Relaxed point defects in Ga2BiP (I-42d)

Each is one defect in a periodic cell, named by the atoms that it adds and removes. Nearby atoms may have rearranged, and its site needn't be the most stable one. Unless it was free, the lattice is the bulk crystal's, which may come from another functional.

Ti in place of one Ga atom (Bi12Ga23P12Ti, charge -2, atomic moments summing to 0.8 μB), loosely relaxed in r2SCAN+rVV10:
48
Lattice="2.9387 -8.8161 -5.7886 2.9387 8.8161 -5.7886 8.8161 -2.9387 5.7886" pbc="T T T"
Bi 5.876 0.078 -11.433
Bi 5.877 -2.85 -8.644
Ga 4.436 -4.708 -7.31
Ga 4.431 1.211 -7.266
Ga 7.521 -1.23 -7.12
P 6.023 -5.863 -6.057
Bi 2.953 -2.99 -5.818
P 5.923 0.015 -5.839
P 5.789 5.974 -5.731
Bi 8.604 -3.155 -5.511
Ga 10.535 -1.561 -4.459
Ti 4.922 -7.184 -4.395
Ga 12.906 -4.429 -4.358
Ga 4.743 -1.511 -4.433
Ga 7.143 1.51 -4.429
Ga 4.634 4.463 -4.312
Ga 6.228 -5.158 -3.568
Bi 8.888 -5.854 -3.012
Bi 2.977 -0.059 -2.981
Bi 8.841 -0.015 -2.965
P 5.965 2.994 -3.011
Bi 2.942 -5.829 -2.94
P 5.817 -2.916 -2.851
P 11.753 -2.931 -2.909
Bi 8.794 5.926 -2.864
P 5.953 -8.776 -2.811
Ga 4.502 1.744 -1.659
Ga 7.531 -7.64 -1.464
Ga 10.312 -4.16 -1.466
Ga 7.349 -1.747 -1.452
Ga 10.276 1.759 -1.497
Ga 10.33 -9.995 -1.424
Ga 4.26 -4.006 -1.397
Ga 1.4 -1.642 -1.399
Ga 7.263 4.215 -1.379
Bi 5.924 -5.826 -0.132
P 8.812 2.938 -0.059
P 8.833 -2.948 -0.035
Bi 5.884 0.027 -0.046
Bi 11.764 0.028 -0.025
P 8.884 -8.83 0.051
Ga 7.578 -4.362 1.425
Ga 10.038 -1.491 1.411
Ga 7.689 1.444 1.403
Ga 9.981 -7.298 1.503
Ga 4.111 -1.395 1.476
P 8.839 -0.035 2.843
P 8.788 -5.799 2.89

Ti in place of one Ga atom (Bi12Ga23P12Ti, atomic moments summing to 0.8 μB), loosely relaxed in r2SCAN+rVV10:
48
Lattice="2.9387 -8.8161 -5.7886 2.9387 8.8161 -5.7886 8.8161 -2.9387 5.7886" pbc="T T T"
Bi 5.915 0.062 -11.466
Bi 5.861 -2.912 -8.729
P 8.881 -0.119 -8.56
Ga 4.372 -4.641 -7.303
Ga 4.391 1.203 -7.253
Ga 7.329 -1.255 -7.18
P 5.92 -5.809 -5.943
P 5.865 0.007 -5.817
P 11.783 -0.008 -5.76
Bi 8.818 -2.98 -5.744
Ga 12.911 -4.391 -4.379
Ga 4.67 -1.446 -4.364
Ga 7.082 1.473 -4.389
Ga 4.69 4.428 -4.358
Ti 4.945 -7.303 -4.286
Ga 7.018 -4.423 -4.331
Ga 10.557 -1.454 -4.327
Bi 2.941 -5.879 -2.959
P 5.909 2.957 -2.959
Bi 8.806 -5.892 -2.901
P 5.847 -2.922 -2.919
P 11.741 -2.94 -2.909
Bi 2.914 -0.007 -2.902
Bi 8.798 0.009 -2.897
Ga 4.36 -4.117 -1.489
Ga 10.273 -4.118 -1.458
Ga 7.312 -1.752 -1.451
Ga 4.44 1.771 -1.546
Ga 10.292 1.756 -1.462
Ga 7.342 4.136 -1.467
Ga 10.303 -10.003 -1.424
Ga 7.387 -7.646 -1.407
Ga 1.419 -1.713 -1.391
Bi 5.886 -5.852 -0.037
Bi 11.736 -5.871 -0.011
P 2.931 -2.929 -0.016
P 8.802 -2.934 -0.026
Bi 5.853 0.025 -0.023
Bi 11.747 0.007 0
P 8.815 2.938 -0.034
Ga 7.634 -4.405 1.429
Ga 4.13 -1.485 1.442
Ga 9.986 -1.473 1.441
Ga 7.624 1.48 1.423
Ga 9.988 -7.321 1.473
P 8.806 -5.844 2.897
Bi 5.907 -2.933 2.896
P 8.79 -0.002 2.87

Ti in place of one Ga atom (Bi12Ga23P12Ti, charge +1), relaxed in HSE06:
48
Lattice="2.9387 -8.8161 -5.7886 2.9387 8.8161 -5.7886 8.8161 -2.9387 5.7886" pbc="T T T"
Bi 5.912 0.048 -11.467
Bi 5.876 -2.938 -8.7
P 8.844 -0.067 -8.61
Ga 4.366 -4.667 -7.278
Ga 7.321 -1.234 -7.194
Ga 4.365 1.175 -7.221
P 5.875 -5.872 -5.869
Bi 8.802 -2.971 -5.762
P 5.869 0.006 -5.802
P 11.772 -0.008 -5.758
Ga 4.68 -1.461 -4.354
Ti 4.81 -7.318 -4.28
Ga 7.039 -4.44 -4.323
Ga 12.92 -4.43 -4.329
Ga 10.542 -1.464 -4.331
Ga 7.072 1.462 -4.348
Ga 4.69 4.41 -4.347
Bi 2.916 -5.898 -2.939
Bi 8.82 -5.889 -2.899
P 5.861 -2.938 -2.916
P 11.738 -2.945 -2.911
Bi 2.929 0 -2.922
Bi 8.808 0.003 -2.889
P 5.89 2.946 -2.922
Ga 4.418 -4.137 -1.459
Ga 10.274 -4.127 -1.455
Ga 7.327 -1.754 -1.455
Ga 4.42 1.742 -1.513
Ga 10.287 1.75 -1.457
Ga 10.291 -9.992 -1.43
Ga 7.382 -7.626 -1.423
Ga 1.484 -1.716 -1.417
Ga 7.336 4.136 -1.449
Bi 5.887 -5.879 0.003
Bi 11.754 -5.869 -0.016
P 2.94 -2.95 -0.009
P 8.808 -2.937 -0.023
Bi 5.878 0.023 -0.033
Bi 11.744 0.012 0.005
P 8.818 2.936 -0.022
Ga 9.991 -7.298 1.446
Ga 7.637 -4.393 1.441
Ga 4.138 -1.456 1.41
Ga 9.991 -1.474 1.436
Ga 7.621 1.475 1.432
P 8.815 -5.84 2.916
Bi 5.888 -2.929 2.897
P 8.796 -0.011 2.875

Ti in place of one Ga atom (Bi12Ga23P12Ti, atomic moments summing to 0.9 μB), relaxed in HSE06:
48
Lattice="2.9387 -8.8161 -5.7886 2.9387 8.8161 -5.7886 8.8161 -2.9387 5.7886" pbc="T T T"
Bi 5.925 0.069 -11.455
Bi 5.863 -2.911 -8.733
P 8.865 -0.117 -8.568
Ga 4.374 -4.637 -7.302
Ga 4.397 1.206 -7.256
Ga 7.321 -1.257 -7.182
P 5.915 -5.8 -5.927
P 5.868 0.012 -5.809
Bi 8.818 -2.971 -5.748
Ga 12.926 -4.387 -4.381
Ga 4.664 -1.445 -4.36
Ga 7.095 1.475 -4.379
Ga 4.682 4.422 -4.359
Ti 4.936 -7.312 -4.293
Ga 7.038 -4.415 -4.334
Ga 10.555 -1.453 -4.336
Bi 2.959 -5.9 -2.967
Bi 8.799 -5.895 -2.895
P 5.846 -2.927 -2.917
P 11.744 -2.936 -2.916
Bi 2.916 -0.002 -2.901
Bi 8.805 0.005 -2.893
P 5.902 2.952 -2.95
Ga 4.357 -4.125 -1.487
Ga 10.272 -4.12 -1.465
Ga 7.313 -1.745 -1.452
Ga 4.429 1.77 -1.53
Ga 10.287 1.755 -1.461
Ga 7.338 4.141 -1.461
Ga 10.313 -10.012 -1.421
Ga 7.381 -7.656 -1.412
Ga 1.417 -1.701 -1.396
Bi 5.884 -5.86 -0.052
P 8.852 -8.821 0.027
Bi 11.736 -5.869 -0.015
P 2.924 -2.927 -0.016
P 8.804 -2.933 -0.027
Bi 5.849 0.025 -0.025
Bi 11.745 0.004 -0.008
P 8.81 2.938 -0.025
Ga 7.626 -4.403 1.43
Ga 4.13 -1.482 1.442
Ga 9.993 -1.47 1.439
Ga 7.608 1.479 1.427
Ga 10.006 -7.329 1.479
P 8.809 -5.847 2.894
Bi 5.903 -2.931 2.889
P 8.789 0.001 2.869

Ti in place of one Ga atom (Bi12Ga23P12Ti, charge -1, atomic moments summing to 1.6 μB), relaxed in HSE06:
48
Lattice="2.9387 -8.8161 -5.7886 2.9387 8.8161 -5.7886 8.8161 -2.9387 5.7886" pbc="T T T"
Bi 5.881 0.021 -11.486
Bi 5.86 -2.899 -8.725
P 8.882 -0.079 -8.548
Ga 4.404 -4.645 -7.286
Ga 7.352 -1.242 -7.188
Ga 4.405 1.22 -7.247
P 5.938 -5.804 -5.927
P 5.87 -0.001 -5.804
Bi 8.818 -2.974 -5.733
P 11.82 -0.016 -5.738
Ga 12.904 -4.406 -4.39
Ga 7.103 1.474 -4.389
Ga 4.675 4.428 -4.357
Ti 4.873 -7.338 -4.327
Ga 7.035 -4.428 -4.337
Ga 4.661 -1.45 -4.349
Ga 10.571 -1.467 -4.33
P 5.915 2.955 -2.965
Bi 2.962 -5.892 -2.934
Bi 8.791 -5.903 -2.884
P 5.85 -2.933 -2.908
P 11.748 -2.947 -2.898
Bi 2.922 -0.003 -2.88
Bi 8.806 -0.007 -2.894
Ga 4.351 -4.121 -1.468
Ga 10.276 -4.139 -1.455
Ga 10.279 1.748 -1.453
Ga 4.44 1.799 -1.528
Ga 7.34 4.149 -1.463
Ga 10.315 -10.033 -1.42
Ga 7.409 -7.694 -1.389
Ga 1.402 -1.722 -1.403
Ga 7.308 -1.744 -1.438
Bi 5.897 -5.871 -0.062
Bi 11.74 -5.884 0
P 2.921 -2.918 -0.005
P 8.807 -2.938 -0.02
Bi 5.822 0.012 -0.017
Bi 11.729 -0.007 0.013
P 8.783 2.916 -0.022
Ga 7.615 -4.406 1.434
Ga 7.584 1.459 1.434
Ga 10.016 -7.345 1.519
Ga 4.1 -1.476 1.483
Ga 9.985 -1.477 1.463
P 8.794 -5.856 2.889
Bi 5.895 -2.924 2.875
P 8.788 0.006 2.884

Ti in place of one Ga atom (Bi12Ga23P12Ti, charge -3, atomic moments summing to 1.5 μB), loosely relaxed in HSE06:
48
Lattice="2.9387 -8.8161 -5.7886 2.9387 8.8161 -5.7886 8.8161 -2.9387 5.7886" pbc="T T T"
Bi 5.88 0.072 -11.5
Bi 5.869 -2.835 -8.647
Ga 4.452 -4.716 -7.317
Ga 4.443 1.221 -7.248
Ga 7.544 -1.248 -7.121
P 6.127 -5.695 -6.058
Bi 2.979 -3.012 -5.789
P 5.93 -0.002 -5.829
P 5.785 5.964 -5.729
Bi 8.589 -3.184 -5.485
Ti 4.909 -7.159 -4.467
Ga 10.546 -1.576 -4.49
Ga 12.929 -4.398 -4.377
Ga 4.74 -1.502 -4.401
Ga 7.156 1.5 -4.423
Ga 4.623 4.454 -4.302
Ga 6.271 -5.173 -3.57
Bi 8.908 -5.851 -2.974
Bi 2.967 -0.054 -2.957
Bi 8.852 -0.035 -2.966
P 5.964 2.975 -3.004
Bi 2.97 -5.859 -2.919
P 11.762 -2.919 -2.902
P 5.895 -8.739 -2.829
P 5.826 -2.911 -2.837
Ga 4.466 1.771 -1.628
Ga 10.311 -10.006 -1.453
Ga 7.512 -7.659 -1.483
Ga 10.263 1.746 -1.495
Ga 10.35 -4.173 -1.439
Ga 4.259 -4.015 -1.4
Ga 1.386 -1.679 -1.417
Ga 7.342 -1.732 -1.436
Ga 7.257 4.228 -1.38
Bi 5.918 -5.842 -0.157
P 8.81 2.952 -0.062
P 8.887 -8.825 0.034
P 8.84 -2.952 -0.032
Bi 5.856 0.035 -0.039
Bi 11.747 0.016 -0.012
Ga 7.567 -4.38 1.41
Ga 10.026 -1.49 1.433
Ga 7.662 1.462 1.395
Ga 10.003 -7.341 1.534
Ga 4.076 -1.38 1.501
P 8.817 -0.015 2.834
P 8.775 -5.823 2.869
Bi 5.841 -2.899 2.891

Ti in place of one Ga atom (Bi12Ga23P12Ti, charge -2, atomic moments summing to 0.8 μB), relaxed in HSE06:
48
Lattice="2.9387 -8.8161 -5.7886 2.9387 8.8161 -5.7886 8.8161 -2.9387 5.7886" pbc="T T T"
Bi 5.894 0.084 -11.437
Bi 5.886 -2.836 -8.655
Ga 4.432 -4.693 -7.335
Ga 4.432 1.204 -7.259
Ga 7.53 -1.252 -7.117
P 6.015 -5.833 -6.075
Bi 2.969 -2.988 -5.812
P 5.932 0.005 -5.838
P 5.797 5.968 -5.73
Bi 8.584 -3.161 -5.486
Ga 10.531 -1.562 -4.478
Ti 4.919 -7.163 -4.408
Ga 12.921 -4.413 -4.372
Ga 4.742 -1.505 -4.419
Ga 7.143 1.5 -4.416
Ga 4.636 4.454 -4.312
Ga 6.298 -5.154 -3.601
Bi 8.898 -5.868 -2.969
Bi 2.967 -0.061 -2.98
Bi 8.85 -0.025 -2.965
P 5.963 2.987 -2.993
Bi 2.95 -5.844 -2.925
P 5.828 -2.923 -2.855
P 11.754 -2.921 -2.918
P 5.935 -8.769 -2.805
Ga 4.481 1.744 -1.649
Ga 7.514 -7.648 -1.456
Ga 10.328 -4.153 -1.457
Ga 7.347 -1.739 -1.452
Ga 10.275 1.752 -1.496
Ga 10.33 -10.003 -1.428
Ga 4.275 -4.018 -1.401
Ga 1.399 -1.649 -1.401
Ga 7.254 4.239 -1.369
Bi 5.915 -5.839 -0.133
P 8.81 2.947 -0.063
P 8.888 -8.826 0.05
P 8.831 -2.948 -0.032
Bi 5.859 0.027 -0.048
Bi 11.758 0.019 -0.022
Ga 7.57 -4.369 1.423
Ga 10.028 -1.484 1.418
Ga 7.66 1.453 1.381
Ga 10.002 -7.309 1.506
Ga 4.102 -1.392 1.487
P 8.814 -0.016 2.832
P 8.792 -5.807 2.884
Bi 5.853 -2.892 2.914

Mo in place of one Ga atom (Bi12Ga23MoP12, charge +3), loosely relaxed in r2SCAN+rVV10:
48
Lattice="2.9387 -8.8161 -5.7886 2.9387 8.8161 -5.7886 8.8161 -2.9387 5.7886" pbc="T T T"
Bi 5.887 -0.03 -11.502
Bi 5.902 -2.94 -8.678
Ga 4.365 -4.697 -7.294
Ga 7.347 -1.175 -7.215
Ga 4.335 1.169 -7.206
P 5.759 -5.967 -5.766
Bi 8.783 -2.977 -5.793
Bi 2.957 -2.93 -5.806
P 5.878 0.022 -5.81
Bi 2.937 2.98 -5.786
P 11.792 -0.002 -5.744
Bi 8.816 2.913 -5.715
Ga 4.715 -1.455 -4.371
Ga 10.532 -1.462 -4.351
Mo 4.674 -7.393 -4.274
Ga 7.001 -4.451 -4.329
Ga 12.866 -4.509 -4.284
Ga 7.012 1.455 -4.301
Ga 4.711 4.417 -4.344
Bi 2.914 -0.014 -2.953
P 5.936 -8.811 -2.871
Bi 2.967 -5.867 -2.916
Bi 8.844 -5.855 -2.915
P 5.876 -2.923 -2.913
P 11.745 -2.935 -2.935
Bi 8.822 0.016 -2.902
P 5.853 2.956 -2.893
Bi 8.817 5.869 -2.888
Ga 10.266 -9.974 -1.455
Ga 10.285 -4.1 -1.46
Ga 7.357 -1.754 -1.468
Ga 4.382 1.722 -1.514
Ga 10.291 1.763 -1.461
Ga 7.333 4.122 -1.451
Ga 7.407 -7.567 -1.402
Ga 4.502 -4.079 -1.39
Ga 1.541 -1.775 -1.449
Bi 5.902 0.034 -0.061
P 2.96 -2.951 0.009
P 8.817 -2.941 -0.026
P 8.813 2.921 -0.036
Ga 9.98 -7.257 1.423
Ga 7.661 -4.379 1.44
Ga 9.987 -1.474 1.417
Ga 4.169 -1.426 1.38
Ga 7.635 1.472 1.439
P 8.814 -5.842 2.919
P 8.801 -0.03 2.867

Mo in place of one Ga atom (Bi12Ga23MoP12, charge +1, atomic moments summing to 1.7 μB), loosely relaxed in r2SCAN+rVV10:
48
Lattice="2.9387 -8.8161 -5.7886 2.9387 8.8161 -5.7886 8.8161 -2.9387 5.7886" pbc="T T T"
Bi 5.878 0.012 -11.509
Bi 5.886 -2.949 -8.681
Bi 5.83 2.949 -8.683
P 8.859 -0.051 -8.614
Ga 4.362 -4.683 -7.264
Ga 7.333 -1.215 -7.197
Ga 4.353 1.167 -7.215
P 5.868 -5.896 -5.844
Bi 8.803 -2.979 -5.769
P 5.87 0.007 -5.807
P 11.775 -0.007 -5.759
Ga 4.696 -1.466 -4.358
Ga 7.067 1.466 -4.355
Mo 4.787 -7.336 -4.276
Ga 7.02 -4.443 -4.321
Ga 12.911 -4.445 -4.317
Ga 10.546 -1.464 -4.335
Ga 4.703 4.42 -4.35
Bi 8.825 -5.884 -2.9
P 5.872 -2.932 -2.911
P 11.739 -2.948 -2.914
Bi 2.932 -0.011 -2.925
Bi 8.81 0.005 -2.893
P 5.892 2.952 -2.929
Ga 4.427 -4.121 -1.456
Ga 10.281 -4.121 -1.455
Ga 7.34 -1.758 -1.45
Ga 4.416 1.754 -1.524
Ga 10.292 1.755 -1.456
Ga 7.345 4.131 -1.46
Ga 10.277 -9.985 -1.439
Ga 7.386 -7.624 -1.415
Ga 1.489 -1.732 -1.425
Bi 5.891 -5.867 0.007
Bi 11.749 -5.872 -0.009
P 2.945 -2.943 -0.011
P 8.814 -2.942 -0.022
Bi 5.883 0.026 -0.04
Bi 11.746 0.018 0.011
P 8.823 2.936 -0.026
Ga 9.975 -7.297 1.447
Ga 7.64 -4.389 1.441
Ga 9.988 -1.482 1.439
Ga 4.134 -1.442 1.398
Ga 7.632 1.476 1.431
P 8.809 -5.836 2.915
Bi 5.885 -2.924 2.894
P 8.798 -0.017 2.876

Mo in place of one Ga atom (Bi12Ga23MoP12, charge -1), loosely relaxed in r2SCAN+rVV10:
48
Lattice="2.9387 -8.8161 -5.7886 2.9387 8.8161 -5.7886 8.8161 -2.9387 5.7886" pbc="T T T"
Bi 5.88 0.069 -11.37
Bi 5.922 -2.838 -8.65
Ga 4.426 -4.673 -7.353
Ga 4.445 1.201 -7.298
Ga 7.572 -1.149 -7.189
P 5.894 -6.057 -6.104
P 5.938 0.02 -5.871
Bi 2.963 -2.98 -5.827
Bi 2.967 2.98 -5.845
P 5.812 5.995 -5.716
Bi 8.572 -3.137 -5.569
Ga 10.517 -1.561 -4.458
Ga 7.133 1.52 -4.453
Mo 4.86 -7.137 -4.398
Ga 4.782 -1.523 -4.445
Ga 12.889 -4.465 -4.349
Ga 4.653 4.463 -4.33
Ga 6.227 -5.203 -3.545
Bi 8.909 -5.798 -3.016
Bi 2.98 -0.078 -3.007
Bi 8.844 0.004 -2.987
P 5.966 3.001 -3.011
P 5.967 -8.63 -2.906
Bi 2.963 -5.763 -2.924
P 5.846 -2.937 -2.851
P 11.76 -2.932 -2.931
Bi 8.786 5.946 -2.841
Ga 4.547 1.686 -1.688
Ga 7.562 -7.615 -1.478
Ga 7.393 -1.756 -1.476
Ga 10.283 1.773 -1.513
Ga 10.35 -9.995 -1.402
Ga 10.337 -4.127 -1.449
Ga 4.302 -3.97 -1.364
Ga 1.428 -1.622 -1.385
Ga 7.262 4.214 -1.378
Bi 5.949 -5.814 -0.112
Bi 5.908 -0.005 -0.067
P 8.806 2.926 -0.068
P 8.881 -8.827 0.049
P 8.852 -2.934 -0.028
Ga 7.585 -4.323 1.439
Ga 10.058 -1.47 1.403
Ga 7.663 1.442 1.393
Ga 9.969 -7.273 1.488
Ga 4.119 -1.351 1.464
P 8.832 -0.035 2.838
P 8.801 -5.764 2.9

Mo in place of one Ga atom (Bi12Ga23MoP12, charge -3), loosely relaxed in r2SCAN+rVV10:
48
Lattice="2.9387 -8.8161 -5.7886 2.9387 8.8161 -5.7886 8.8161 -2.9387 5.7886" pbc="T T T"
Bi 5.91 0.103 -11.433
Bi 5.888 -2.839 -8.604
Ga 4.438 -4.752 -7.285
Ga 4.456 1.2 -7.252
Ga 7.616 -1.151 -7.198
P 6.145 -5.728 -6.017
P 5.952 -0.013 -5.854
Bi 2.974 -3.005 -5.799
P 5.778 5.976 -5.728
Bi 8.576 -3.151 -5.539
Mo 4.864 -7.078 -4.482
Ga 10.562 -1.59 -4.529
Ga 12.932 -4.424 -4.364
Ga 4.767 -1.522 -4.426
Ga 7.142 1.498 -4.439
Ga 4.628 4.463 -4.296
Ga 6.224 -5.188 -3.583
P 5.865 -8.534 -2.964
Bi 8.899 -5.788 -3.018
Bi 2.988 -0.076 -2.971
Bi 8.872 -0.039 -3.002
P 5.961 2.971 -3.006
Bi 3.018 -5.861 -2.891
P 11.779 -2.911 -2.92
P 5.837 -2.935 -2.83
Ga 4.492 1.737 -1.621
Ga 7.53 -7.63 -1.516
Ga 10.369 -4.153 -1.457
Ga 7.381 -1.747 -1.457
Ga 10.257 1.766 -1.508
Ga 10.314 -10.005 -1.447
Ga 4.277 -3.988 -1.361
Ga 1.392 -1.668 -1.415
Ga 7.257 4.222 -1.389
Bi 5.933 -5.837 -0.142
P 8.8 2.952 -0.066
P 8.888 -8.808 0.004
P 8.864 -2.958 -0.041
Bi 5.882 0 -0.042
Bi 11.755 0.033 -0.037
Ga 7.587 -4.359 1.421
Ga 10.048 -1.494 1.417
Ga 7.663 1.458 1.395
Ga 10.01 -7.346 1.525
Ga 4.033 -1.328 1.492
P 8.823 -0.035 2.828
P 8.79 -5.816 2.868
Bi 5.822 -2.874 2.876

Mo in place of one Ga atom (Bi12Ga23MoP12, charge -2, atomic moments summing to 2.4 μB), loosely relaxed in r2SCAN+rVV10:
48
Lattice="2.9387 -8.8161 -5.7886 2.9387 8.8161 -5.7886 8.8161 -2.9387 5.7886" pbc="T T T"
Bi 5.89 -2.808 -8.693
P 8.81 0.026 -8.527
Ga 4.437 -4.669 -7.391
Ga 4.435 1.172 -7.246
Ga 7.511 -1.311 -7.062
P 5.995 -5.781 -6.093
Bi 2.981 -2.989 -5.827
P 5.933 -0.01 -5.819
Bi 2.957 2.969 -5.816
Bi 3.013 -8.652 -5.678
Bi 8.64 -3.208 -5.46
Ga 10.562 -1.57 -4.478
Ga 12.958 -4.345 -4.425
Ga 4.726 -1.495 -4.407
Ga 7.137 1.501 -4.411
Mo 5.021 -7.177 -4.327
Ga 4.662 4.482 -4.326
Ga 6.355 -5.078 -3.711
Bi 2.945 -0.048 -2.973
Bi 8.86 -0.03 -2.975
P 5.962 2.999 -3.005
Bi 2.998 -5.906 -2.901
Bi 8.873 -5.876 -2.942
P 5.823 -2.923 -2.86
P 11.764 -2.93 -2.917
Ga 4.456 1.781 -1.665
Ga 10.334 -9.986 -1.473
Ga 10.333 -4.14 -1.453
Ga 7.344 -1.736 -1.454
Ga 10.285 1.759 -1.508
Ga 7.495 -7.672 -1.428
Ga 4.291 -4.024 -1.405
Ga 1.38 -1.657 -1.413
Ga 7.282 4.252 -1.412
Bi 5.919 -5.841 -0.113
Bi 5.854 0.062 -0.069
P 8.834 2.985 -0.09
P 8.907 -8.838 0.041
P 8.833 -2.94 -0.041
P 2.864 -2.838 0.022
Ga 7.663 1.508 1.347
Ga 7.592 -4.364 1.42
Ga 10.018 -1.464 1.405
Ga 10.047 -7.339 1.494
Ga 4.052 -1.328 1.452
P 8.802 0.022 2.798
P 8.808 -5.829 2.859
Bi 5.846 -2.849 2.859

Mo in place of one Ga atom (Bi12Ga23MoP12, atomic moments summing to 0.9 μB), loosely relaxed in r2SCAN+rVV10:
48
Lattice="2.9387 -8.8161 -5.7886 2.9387 8.8161 -5.7886 8.8161 -2.9387 5.7886" pbc="T T T"
Bi 5.871 -0.015 -11.523
Bi 5.882 -2.945 -8.676
P 8.811 0.019 -8.64
Ga 4.376 -4.693 -7.249
Ga 7.344 -1.195 -7.211
Ga 4.376 1.184 -7.224
P 5.85 -5.917 -5.82
Bi 8.802 -2.962 -5.767
P 5.868 0.002 -5.802
Ga 7.076 1.469 -4.364
Ga 4.701 4.422 -4.351
Mo 4.745 -7.35 -4.318
Ga 7.015 -4.447 -4.337
Ga 12.912 -4.445 -4.333
Ga 4.692 -1.468 -4.35
Ga 10.569 -1.465 -4.342
Bi 2.941 -5.879 -2.893
Bi 8.821 -5.879 -2.897
P 5.878 -2.933 -2.906
P 11.749 -2.949 -2.91
Bi 2.945 0 -2.899
Bi 8.818 0 -2.898
P 5.907 2.958 -2.939
Ga 10.29 -4.126 -1.451
Ga 4.428 1.797 -1.499
Ga 10.288 1.759 -1.453
Ga 7.349 4.151 -1.464
Ga 10.287 -10.001 -1.436
Ga 7.393 -7.655 -1.43
Ga 4.43 -4.113 -1.445
Ga 7.341 -1.756 -1.444
Ga 1.475 -1.744 -1.434
P 8.856 -8.823 0.02
Bi 5.905 -5.879 -0.011
Bi 11.746 -5.884 0.004
P 2.94 -2.94 -0.015
P 8.819 -2.944 -0.018
Bi 5.862 0.011 -0.033
Bi 11.743 0.012 0.01
P 8.806 2.933 -0.025
Ga 7.633 -4.39 1.444
Ga 4.084 -1.429 1.432
Ga 7.616 1.468 1.429
Ga 9.989 -7.334 1.481
Ga 9.991 -1.485 1.452
P 8.804 -5.846 2.901
Bi 5.879 -2.904 2.872
P 8.798 -0.013 2.88

Mo in place of one Ga atom (Bi12Ga23MoP12, charge +2, atomic moments summing to 1 μB), loosely relaxed in r2SCAN+rVV10:
48
Lattice="2.9387 -8.8161 -5.7886 2.9387 8.8161 -5.7886 8.8161 -2.9387 5.7886" pbc="T T T"
Bi 5.881 0.012 -11.489
Bi 5.882 -2.947 -8.687
P 8.863 -0.029 -8.618
Ga 4.361 -4.695 -7.28
Ga 7.332 -1.197 -7.218
Ga 4.363 1.181 -7.231
P 5.862 -5.889 -5.854
Bi 8.793 -2.963 -5.779
P 5.87 0.002 -5.803
Bi 8.832 2.911 -5.767
Ga 4.682 -1.471 -4.372
Ga 10.559 -1.464 -4.359
Ga 7.032 1.475 -4.351
Ga 4.705 4.427 -4.365
Mo 4.783 -7.348 -4.308
Ga 12.905 -4.456 -4.315
Ga 7.017 -4.434 -4.34
Bi 2.942 -5.894 -2.912
Bi 8.832 -5.865 -2.918
P 5.868 -2.944 -2.91
P 11.747 -2.943 -2.924
Bi 2.946 -0.002 -2.93
Bi 8.85 0.022 -2.901
P 5.878 2.957 -2.925
Ga 10.278 -4.104 -1.471
Ga 7.331 -1.732 -1.474
Ga 4.411 1.76 -1.515
Ga 10.287 1.802 -1.464
Ga 7.339 4.145 -1.465
Ga 10.293 -9.983 -1.428
Ga 7.404 -7.612 -1.433
Ga 4.43 -4.109 -1.445
Ga 1.494 -1.711 -1.428
P 8.853 -8.809 0.029
Bi 11.747 -5.881 -0.033
P 2.954 -2.932 -0.014
P 8.823 -2.924 -0.038
Bi 5.88 0.03 -0.041
Bi 11.734 0.017 -0.001
P 8.808 2.946 -0.026
Ga 9.994 -7.291 1.45
Ga 7.642 -4.367 1.426
Ga 9.981 -1.468 1.433
Ga 4.132 -1.43 1.405
Ga 7.629 1.474 1.428
P 8.826 -5.831 2.905
Bi 5.89 -2.913 2.885
P 8.792 -0.018 2.87

Mo in place of one Ga atom (Bi12Ga23MoP12, charge +1, atomic moments summing to 1.8 μB), relaxed in HSE06:
48
Lattice="2.9387 -8.8161 -5.7886 2.9387 8.8161 -5.7886 8.8161 -2.9387 5.7886" pbc="T T T"
Bi 5.896 0.034 -11.483
Bi 5.885 -2.948 -8.689
Bi 5.851 2.924 -8.715
P 8.843 -0.051 -8.62
Ga 4.363 -4.675 -7.264
Ga 7.323 -1.225 -7.2
Ga 4.361 1.172 -7.221
P 5.871 -5.882 -5.844
Bi 8.804 -2.972 -5.768
P 5.869 0.007 -5.804
P 11.769 -0.004 -5.767
Ga 4.685 -1.463 -4.353
Mo 4.807 -7.334 -4.287
Ga 7.034 -4.436 -4.322
Ga 12.92 -4.438 -4.317
Ga 10.544 -1.464 -4.337
Ga 7.075 1.463 -4.35
Ga 4.697 4.412 -4.347
Bi 8.822 -5.886 -2.901
P 5.868 -2.933 -2.911
P 11.738 -2.948 -2.911
Bi 2.931 -0.004 -2.92
Bi 8.812 0.004 -2.893
P 5.89 2.946 -2.921
Ga 4.424 -4.137 -1.463
Ga 10.277 -4.129 -1.453
Ga 7.337 -1.75 -1.452
Ga 4.414 1.748 -1.51
Ga 10.288 1.75 -1.455
Ga 7.34 4.138 -1.453
Ga 10.279 -9.99 -1.439
Ga 7.375 -7.621 -1.426
Ga 1.487 -1.718 -1.421
Bi 5.886 -5.874 0.005
Bi 11.75 -5.871 -0.007
P 2.942 -2.948 -0.012
P 8.812 -2.94 -0.021
Bi 5.878 0.024 -0.033
Bi 11.749 0.018 0.006
P 8.819 2.938 -0.022
Ga 9.983 -7.304 1.444
Ga 7.635 -4.394 1.44
Ga 9.998 -1.477 1.436
Ga 4.131 -1.447 1.402
Ga 7.624 1.476 1.433
P 8.813 -5.839 2.918
Bi 5.884 -2.929 2.891
P 8.8 -0.016 2.877
